Relaxed structures from a DFT study of BAs (F-43m); in shear on (111) along [-1-12]

They can include metastable forms, forms that only their symmetry keeps from distorting, and reference structures, such as a clean host or a free molecule. Many lattices were held, and may come from another functional.

The crystal (BAs), relaxed in r2SCAN with its shear strain held at 1.4% and its other strains free:
{"group": "Cm", "cell": {"a": 5.867, "b": 3.381, "c": 3.363, "beta": 124.75}, "sites": [["As", "2a", 0.2502, 0, 0.75], ["B", "2a", 0.4998, 0.5, 0]]}

The crystal (BAs), relaxed in r2SCAN with its shear strain held at 3.5% and its other strains free:
{"group": "Cm", "cell": {"a": 5.874, "b": 3.376, "c": 3.333, "beta": 123.95}, "sites": [["As", "2a", 0.2505, 0, 0.7499], ["B", "2a", 0.4995, 0.5, 0.0001]]}

The crystal (BAs), relaxed in r2SCAN with its shear strain held at 7% and its other strains free:
{"group": "Cm", "cell": {"a": 5.881, "b": 3.368, "c": 3.285, "beta": 122.54}, "sites": [["As", "2a", 0.251, 0, 0.7494], ["B", "2a", 0.499, 0.5, 0.0006]]}

The crystal (BAs), relaxed in r2SCAN with its shear strain held at 10.5% and its other strains free:
{"group": "Cm", "cell": {"a": 5.881, "b": 3.361, "c": 3.241, "beta": 121.02}, "sites": [["As", "2a", 0.2514, 0, 0.7486], ["B", "2a", 0.4986, 0.5, 0.0014]]}

The crystal (BAs), relaxed in r2SCAN with its shear strain held at 14% and its other strains free:
{"group": "Cm", "cell": {"a": 5.873, "b": 3.357, "c": 3.203, "beta": 119.37}, "sites": [["As", "2a", 0.252, 0, 0.7474], ["B", "2a", 0.498, 0.5, 0.0026]]}

The crystal (BAs), relaxed in r2SCAN with its shear strain held at 17.5% and its other strains free:
{"group": "Cm", "cell": {"a": 5.858, "b": 3.353, "c": 3.169, "beta": 117.62}, "sites": [["As", "2a", 0.2526, 0, 0.7461], ["B", "2a", 0.4974, 0.5, 0.0039]]}

The crystal (BAs), relaxed in r2SCAN with its shear strain held at 21% and its other strains free:
{"group": "Cm", "cell": {"a": 5.838, "b": 3.351, "c": 3.142, "beta": 115.76}, "sites": [["As", "2a", 0.2537, 0, 0.745], ["B", "2a", 0.4963, 0.5, 0.005]]}

The crystal (BAs), relaxed in r2SCAN with its shear strain held at 24.5% and its other strains free:
{"group": "Cm", "cell": {"a": 5.817, "b": 3.35, "c": 3.12, "beta": 113.86}, "sites": [["As", "2a", 0.256, 0, 0.7453], ["B", "2a", 0.494, 0.5, 0.0047]]}

The crystal (BAs), relaxed in r2SCAN with its shear strain held at 28% and its other strains free:
{"group": "Cm", "cell": {"a": 5.799, "b": 3.348, "c": 3.108, "beta": 111.9}, "sites": [["As", "2a", 0.2594, 0, 0.7485], ["B", "2a", 0.4906, 0.5, 0.0015]]}

The crystal (BAs), relaxed in r2SCAN with its shear strain held at 31.5% and its other strains free:
{"group": "Cm", "cell": {"a": 5.805, "b": 3.343, "c": 3.117, "beta": 109.98}, "sites": [["As", "2a", 0.2656, 0, 0.7595], ["B", "2a", 0.4844, 0.5, 0.9905]]}

The crystal (BAs), relaxed in r2SCAN with its shear strain held at 25.83% and its other strains free:
{"group": "Cm", "cell": {"a": 5.809, "b": 3.349, "c": 3.116, "beta": 113.1}, "sites": [["As", "2a", 0.2571, 0, 0.7464], ["B", "2a", 0.4929, 0.5, 0.0036]]}

The crystal (BAs), relaxed in PBEsol with its shear strain held at 1.4% and its other strains free:
{"group": "Cm", "cell": {"a": 5.844, "b": 3.367, "c": 3.35, "beta": 124.75}, "sites": [["As", "2a", 0.2502, 0, 0.75], ["B", "2a", 0.4998, 0.5, 0]]}

The crystal (BAs), relaxed in PBEsol with its shear strain held at 3.5% and its other strains free:
{"group": "Cm", "cell": {"a": 5.852, "b": 3.361, "c": 3.32, "beta": 123.96}, "sites": [["As", "2a", 0.2506, 0, 0.7498], ["B", "2a", 0.4994, 0.5, 0.0002]]}

The crystal (BAs), relaxed in PBEsol with its shear strain held at 7% and its other strains free:
{"group": "Cm", "cell": {"a": 5.859, "b": 3.353, "c": 3.272, "beta": 122.55}, "sites": [["As", "2a", 0.2511, 0, 0.7493], ["B", "2a", 0.4989, 0.5, 0.0007]]}

The crystal (BAs), relaxed in PBEsol with its shear strain held at 10.5% and its other strains free:
{"group": "Cm", "cell": {"a": 5.859, "b": 3.346, "c": 3.228, "beta": 121.03}, "sites": [["As", "2a", 0.2517, 0, 0.7484], ["B", "2a", 0.4983, 0.5, 0.0016]]}

The crystal (BAs), relaxed in PBEsol with its shear strain held at 14% and its other strains free:
{"group": "Cm", "cell": {"a": 5.852, "b": 3.34, "c": 3.189, "beta": 119.4}, "sites": [["As", "2a", 0.2522, 0, 0.7472], ["B", "2a", 0.4978, 0.5, 0.0028]]}

The crystal (BAs), relaxed in PBEsol with its shear strain held at 17.5% and its other strains free:
{"group": "Cm", "cell": {"a": 5.835, "b": 3.336, "c": 3.154, "beta": 117.65}, "sites": [["As", "2a", 0.2531, 0, 0.7458], ["B", "2a", 0.4969, 0.5, 0.0042]]}

The crystal (BAs), relaxed in PBEsol with its shear strain held at 21% and its other strains free:
{"group": "Cm", "cell": {"a": 5.81, "b": 3.334, "c": 3.123, "beta": 115.79}, "sites": [["As", "2a", 0.2546, 0, 0.7446], ["B", "2a", 0.4954, 0.5, 0.0054]]}

The crystal (BAs), relaxed in PBEsol with its shear strain held at 28% and its other strains free:
{"group": "Cm", "cell": {"a": 5.774, "b": 3.331, "c": 3.078, "beta": 112.02}, "sites": [["As", "2a", 0.2599, 0, 0.7468], ["B", "2a", 0.4901, 0.5, 0.0032]]}

The crystal (BAs), relaxed in PBEsol with its shear strain held at 24.5% and its other strains free:
{"group": "Cm", "cell": {"a": 5.79, "b": 3.332, "c": 3.098, "beta": 113.91}, "sites": [["As", "2a", 0.2567, 0, 0.7447], ["B", "2a", 0.4933, 0.5, 0.0053]]}

The crystal (BAs), relaxed in RPBE with its shear strain held at 1.4% and its other strains free:
{"group": "Cm", "cell": {"a": 5.932, "b": 3.418, "c": 3.401, "beta": 124.75}, "sites": [["As", "2a", 0.2502, 0, 0.75], ["B", "2a", 0.4998, 0.5, 0]]}

The crystal (BAs), relaxed in RPBE with its shear strain held at 3.5% and its other strains free:
{"group": "Cm", "cell": {"a": 5.939, "b": 3.413, "c": 3.37, "beta": 123.95}, "sites": [["As", "2a", 0.2505, 0, 0.7498], ["B", "2a", 0.4995, 0.5, 0.0002]]}

The crystal (BAs), relaxed in RPBE with its shear strain held at 7% and its other strains free:
{"group": "Cm", "cell": {"a": 5.946, "b": 3.406, "c": 3.321, "beta": 122.54}, "sites": [["As", "2a", 0.251, 0, 0.7494], ["B", "2a", 0.499, 0.5, 0.0006]]}

The crystal (BAs), relaxed in RPBE with its shear strain held at 10.5% and its other strains free:
{"group": "Cm", "cell": {"a": 5.946, "b": 3.4, "c": 3.277, "beta": 121.02}, "sites": [["As", "2a", 0.2514, 0, 0.7486], ["B", "2a", 0.4986, 0.5, 0.0014]]}

The crystal (BAs), relaxed in RPBE with its shear strain held at 14% and its other strains free:
{"group": "Cm", "cell": {"a": 5.938, "b": 3.395, "c": 3.237, "beta": 119.38}, "sites": [["As", "2a", 0.2519, 0, 0.7475], ["B", "2a", 0.4981, 0.5, 0.0025]]}

The crystal (BAs), relaxed in RPBE with its shear strain held at 17.5% and its other strains free:
{"group": "Cm", "cell": {"a": 5.923, "b": 3.392, "c": 3.204, "beta": 117.62}, "sites": [["As", "2a", 0.2526, 0, 0.7462], ["B", "2a", 0.4974, 0.5, 0.0038]]}

The crystal (BAs), relaxed in RPBE with its shear strain held at 21% and its other strains free:
{"group": "Cm", "cell": {"a": 5.902, "b": 3.39, "c": 3.176, "beta": 115.76}, "sites": [["As", "2a", 0.2537, 0, 0.7451], ["B", "2a", 0.4963, 0.5, 0.0049]]}

The crystal (BAs), relaxed in RPBE with its shear strain held at 28% and its other strains free:
{"group": "Cm", "cell": {"a": 5.862, "b": 3.386, "c": 3.143, "beta": 111.89}, "sites": [["As", "2a", 0.2401, 0.5, 0.2507], ["B", "2a", 0.0099, 0, 0.9993]]}

The crystal (BAs), relaxed in RPBE with its shear strain held at 24.5% and its other strains free:
{"group": "Cm", "cell": {"a": 5.879, "b": 3.388, "c": 3.156, "beta": 113.83}, "sites": [["As", "2a", 0.2563, 0, 0.7461], ["B", "2a", 0.4937, 0.5, 0.0039]]}
